Relaxed structures: R-3m Bi(0001) on Fm-3m Co2FeAl(111)

3 cells of Bi(0001) on 4 of Co2FeAl(111), with [1-100] along [10-1]; the film is strained by +1.9% and +1.9% in the plane and −2.3% along its normal. The learned potential PET-MAD placed the film on the substrate, for up to three pairs of terminations. DFT then relaxed up to 6 Å on each side of the interface, with the rest of the substrate held and the rest of the film rigid, and the same atoms of each slab alone.

The interface (Al16Bi18Co32Fe16), relaxed in r2SCAN+rVV10:
82
Lattice="7.9814 0 0 -3.9907 6.9121 0 0 0 38.4" pbc="T T F"
Co 0 0 7.286
Co 3.991 0 7.286
Co -1.995 3.456 7.286
Co 1.995 3.456 7.286
Al 1.995 1.152 8.101
Al 5.986 1.152 8.101
Al 0 4.608 8.101
Al 3.991 4.608 8.101
Co 0 2.304 8.915
Co 3.991 2.304 8.915
Co -1.995 5.76 8.915
Co 1.995 5.76 8.915
Fe 0 0 9.73
Fe 3.991 0 9.73
Fe -1.995 3.456 9.73
Fe 1.995 3.456 9.73
Co 1.995 1.152 10.544
Co 5.986 1.152 10.544
Co 0 4.608 10.544
Co 3.991 4.608 10.544
Al 0 2.304 11.359
Al 3.991 2.304 11.359
Al -1.995 5.76 11.359
Al 1.995 5.76 11.359
Co 0 0 12.174
Co 3.991 0 12.174
Co -1.995 3.456 12.174
Co 1.995 3.456 12.174
Fe 1.995 1.152 12.988
Fe 5.986 1.152 12.988
Fe 0 4.608 12.988
Fe 3.991 4.608 12.988
Co 0 2.304 13.803
Co 3.991 2.304 13.803
Co -1.995 5.76 13.803
Co 1.995 5.76 13.803
Al -1.992 3.453 14.612
Al 1.998 3.453 14.62
Al -3.989 6.91 14.601
Al 0.004 6.911 14.598
Co 0.002 4.605 15.45
Co 1.999 1.147 15.451
Co 5.993 1.149 15.453
Co 3.996 4.606 15.45
Fe 0.007 2.303 16.242
Fe 3.994 2.301 16.224
Fe -1.993 5.753 16.215
Fe 2.001 5.751 16.22
Co 0.005 0.002 17.05
Co 3.996 0 17.043
Co 2.003 3.449 17.1
Co 5.989 3.445 17.086
Al 5.993 1.143 17.93
Al 1.995 1.154 17.938
Al 0.011 4.588 17.931
Al 3.995 4.601 17.937
Co -1.988 5.747 18.612
Co 2.005 5.74 18.631
Co -0.002 2.309 18.717
Co 4 2.306 18.652
Fe -1.997 3.521 19.441
Fe 0.007 6.816 19.352
Fe 3.993 6.87 19.383
Fe 2.008 3.468 19.49
Bi 4.105 1.981 21.195
Bi 1.995 6.152 21.216
Bi -2.047 6.258 21.181
Bi -0.116 2.138 21.336
Bi 2.176 3.602 22.767
Bi -2.202 3.858 22.93
Bi 4.105 1.629 25.33
Bi 4.122 6.224 25.298
Bi 0.097 3.944 25.378
Bi 6.777 1.643 26.921
Bi 2.787 3.947 26.921
Bi -1.204 6.251 26.921
Bi 1.455 1.641 29.438
Bi 5.445 3.945 29.438
Bi 1.455 6.249 29.438
Bi 4.118 1.639 30.998
Bi 0.127 3.943 30.998
Bi 4.118 6.247 30.998

The strained slab of R-3m Bi(0001) alone (Bi18), relaxed in r2SCAN+rVV10:
18
Lattice="7.9814 0 0 -3.9907 6.9121 0 0 0 23.04" pbc="T T F"
Bi 6.595 1.852 6.692
Bi 2.604 4.156 6.692
Bi -1.387 6.46 6.692
Bi 1.28 1.862 8.285
Bi 5.271 4.167 8.285
Bi 1.28 6.471 8.285
Bi 3.942 1.866 10.704
Bi -0.048 4.17 10.704
Bi 3.942 6.474 10.704
Bi 6.607 1.873 12.274
Bi 2.617 4.177 12.274
Bi -1.374 6.481 12.274
Bi 1.285 1.872 14.791
Bi 5.276 4.176 14.791
Bi 1.285 6.48 14.791
Bi 3.948 1.869 16.352
Bi -0.043 4.173 16.352
Bi 3.948 6.477 16.352

The interface (Al16Bi18Co32Fe16), relaxed in r2SCAN+rVV10:
82
Lattice="7.9814 0 0 -3.9907 6.9121 0 0 0 38.4" pbc="T T F"
Co 1.995 1.152 7.153
Co 5.986 1.152 7.153
Co 0 4.608 7.153
Co 3.991 4.608 7.153
Fe 0 2.304 7.967
Fe 3.991 2.304 7.967
Fe -1.995 5.76 7.967
Fe 1.995 5.76 7.967
Co 0 0 8.782
Co 3.991 0 8.782
Co -1.995 3.456 8.782
Co 1.995 3.456 8.782
Al 1.995 1.152 9.596
Al 5.986 1.152 9.596
Al 0 4.608 9.596
Al 3.991 4.608 9.596
Co 0 2.304 10.411
Co 3.991 2.304 10.411
Co -1.995 5.76 10.411
Co 1.995 5.76 10.411
Fe 0 0 11.226
Fe 3.991 0 11.226
Fe -1.995 3.456 11.226
Fe 1.995 3.456 11.226
Co 1.995 1.152 12.04
Co 5.986 1.152 12.04
Co 0 4.608 12.04
Co 3.991 4.608 12.04
Al 0 2.304 12.855
Al 3.991 2.304 12.855
Al -1.995 5.76 12.855
Al 1.995 5.76 12.855
Co 0 0 13.669
Co 3.991 0 13.669
Co -1.995 3.456 13.669
Co 1.995 3.456 13.669
Fe 1.994 1.152 14.493
Fe 5.986 1.157 14.487
Fe -0.005 4.606 14.489
Fe 3.995 4.607 14.487
Co -0.005 2.306 15.305
Co 3.997 2.308 15.306
Co -1.996 5.755 15.307
Co 1.997 5.76 15.301
Al 0.006 0.001 16.106
Al 3.987 0.001 16.094
Al -1.994 3.457 16.13
Al 1.997 3.451 16.096
Co 1.997 1.151 16.918
Co 5.988 1.158 16.907
Co -0.007 4.604 16.914
Co 3.997 4.605 16.909
Fe 1.995 5.756 17.728
Fe 0.023 2.295 17.822
Fe 3.982 2.291 17.819
Fe -1.996 5.774 17.827
Co 2.008 3.477 18.489
Co 0.022 6.892 18.484
Co 3.966 6.896 18.512
Co -1.984 3.453 18.596
Al 2.013 1.147 19.294
Al 5.973 1.182 19.266
Al -0.006 4.592 19.282
Al 4.034 4.579 19.271
Bi 2.031 5.794 20.945
Bi -1.939 3.448 21.382
Bi 2.096 1.169 22.003
Bi 4.604 5.657 23.076
Bi 4.877 1.095 23.177
Bi 0.65 3.546 23.152
Bi -0.487 1.336 25.376
Bi 3.487 3.558 25.408
Bi -0.532 5.895 25.415
Bi 2.138 1.268 26.997
Bi -1.853 3.572 26.997
Bi 2.138 5.876 26.997
Bi 4.797 1.266 29.515
Bi 0.806 3.57 29.515
Bi -3.185 5.874 29.515
Bi -0.521 1.264 31.075
Bi 3.469 3.568 31.075
Bi -0.521 5.872 31.075
